Relaxed crystal structures

Na3TaO4 (C2/c), relaxed in r2SCAN:
{"group": "C2/c", "cell": {"a": 11.396, "b": 6.544, "c": 5.413, "beta": 109.58}, "sites": [["Ta", "4e", 0, 0.1428, 0.25], ["Na", "4e", 0, 0.6211, 0.25], ["Na", "8f", 0.2534, 0.8797, 0.2739], ["O", "8f", 0.1012, 0.0999, 0.0113], ["O", "8f", 0.1115, 0.336, 0.4613]]}

Na3TaO4 (C2/c), relaxed in r2SCAN:
{"group": "I2/a", "cell": {"a": 5.399, "b": 12.977, "c": 5.785, "beta": 109.9}, "sites": [["Ta", "4e", 0.25, 0.0713, 0], ["Na", "4e", 0.25, 0.3171, 0], ["Na", "4e", 0.25, 0.5615, 0], ["Na", "4e", 0.25, 0.8009, 0], ["O", "8f", 0.0109, 0.0507, 0.1982], ["O", "8f", 0.466, 0.1689, 0.2206]]}
